Relaxed structures from a DFT study of these cases:
- bulk wurtzite AlN; stress-free
- bulk bcc Mo; stress-free
- a shorted capacitor of wurtzite AlN (0001) between Mo(110) electrodes; 10 cation planes thick, bcc Mo strained to fit the film, abrupt single-domain model

They can include metastable forms, forms that only their symmetry keeps from distorting, and reference structures, such as a clean host or a free molecule. Many lattices were held, and may come from another functional. Learned potentials proposed many of the starting structures, and made any amorphous part.

A periodic stack of film and electrode (50 Al, 30 Mo and 50 N atoms), relaxed in r2SCAN+rVV10 with its third lattice vector free:
130
Lattice="0 5.3705 0 -7.7517 2.6853 0 3.5628 -2.1845 36.4237" pbc="T T T"
Al -7.621 2.657 0.006
N -4.515 2.714 1.849
N 0.129 0.014 1.88
N -1.432 2.673 1.85
N -6.066 5.367 1.892
N -2.957 5.376 1.859
Al 0.128 3.575 2.447
Al -4.518 6.282 2.439
Al -1.42 0.9 2.475
Al -6.064 3.588 2.472
Al -2.967 3.587 2.456
N -2.965 3.589 4.348
N 0.128 3.586 4.344
N -4.514 6.277 4.34
N -1.418 0.903 4.359
N -6.066 3.582 4.359
Al 0.134 0.003 4.947
Al -4.514 2.691 4.947
Al -1.417 2.694 4.949
Al -6.067 5.379 4.936
Al -2.97 5.378 4.947
N 0.134 0.005 6.839
N -4.515 2.691 6.839
N -1.416 2.692 6.84
N -6.067 5.378 6.833
N -2.968 5.376 6.839
Al -1.416 0.901 7.435
Al -6.067 3.587 7.431
Al -2.966 3.587 7.436
Al 0.135 3.586 7.435
Al -4.518 6.271 7.434
N -1.417 0.901 9.326
N -6.068 3.586 9.323
N -2.967 3.586 9.327
N 0.134 3.585 9.326
N -4.518 6.271 9.325
Al 0.134 0.006 9.919
Al -4.518 2.691 9.919
Al -1.416 2.691 9.921
Al -6.068 5.376 9.92
Al -2.967 5.376 9.92
N 0.132 0.006 11.81
N -4.519 2.692 11.811
N -1.418 2.691 11.812
N -6.069 5.377 11.811
N -2.969 5.377 11.811
Al -1.418 0.9 12.406
Al -6.07 3.587 12.407
Al -2.969 3.587 12.406
Al 0.132 3.587 12.406
Al -4.519 6.272 12.407
N -1.42 0.901 14.299
N -6.071 3.588 14.298
N -2.97 3.588 14.299
N 0.131 3.588 14.298
N -4.521 6.273 14.299
Al 0.131 0.007 14.895
Al -4.521 2.693 14.894
Al -1.419 2.692 14.892
Al -6.071 5.378 14.895
Al -2.971 5.378 14.895
N 0.131 0.007 16.787
N -4.523 2.694 16.786
N -1.42 2.691 16.782
N -6.074 5.378 16.786
N -2.973 5.378 16.788
Al -1.42 0.902 17.378
Al 1.68 0.904 17.384
Al -2.969 3.585 17.376
Al 0.127 3.587 17.381
Al -4.525 6.274 17.38
N -1.418 0.9 19.268
N 1.68 0.908 19.279
N -2.965 3.582 19.265
N 0.122 3.586 19.272
N -4.531 6.277 19.273
Al 0.131 0.004 19.869
Al -4.516 2.7 19.869
Al -1.421 2.685 19.874
Al 1.669 2.701 19.873
Al -2.975 5.375 19.851
N -2.985 5.372 21.724
N 0.137 0.005 21.762
N -4.513 2.709 21.764
N -1.419 2.673 21.782
N 1.655 2.714 21.777
Al -1.438 0.859 22.382
Al 1.691 0.93 22.389
Al -2.949 3.596 22.403
Al 0.1 3.605 22.431
Al -4.536 6.278 22.375
Mo 1.25 2.8 24.92
Mo 1.169 0.127 25.002
Mo -1.404 1.969 24.95
Mo -4.012 3.718 24.991
Mo -1.466 4.647 24.979
Mo -3.947 1.035 25.053
Mo -0.099 1.043 27.134
Mo -0.101 3.716 27.145
Mo 2.467 -0.761 27.152
Mo 2.472 1.928 27.182
Mo -2.678 2.833 27.177
Mo -2.669 5.512 27.162
Mo 1.19 0.138 29.391
Mo -3.974 1.041 29.395
Mo -1.39 1.943 29.374
Mo 1.188 2.831 29.376
Mo -3.978 3.725 29.361
Mo -1.393 4.62 29.373
Mo 2.495 -0.727 31.594
Mo -2.688 0.147 31.576
Mo -0.102 1.022 31.609
Mo 2.481 1.964 31.63
Mo -2.664 2.823 31.598
Mo -0.09 3.702 31.622
Mo 1.156 0.202 33.763
Mo -4.007 1.17 33.797
Mo -1.478 1.874 33.773
Mo 1.236 2.793 33.763
Mo -3.965 3.826 33.776
Mo -1.343 4.493 33.77
N 2.139 -1.324 35.67
N 0.623 1.427 35.727
N -2.535 1.412 35.772
N -4.049 4.067 35.919
N -0.981 4.11 35.9
Al -0.961 0.531 36.366
Al 2.157 0.496 36.375
Al -2.513 3.191 36.416
Al 0.576 3.209 36.4
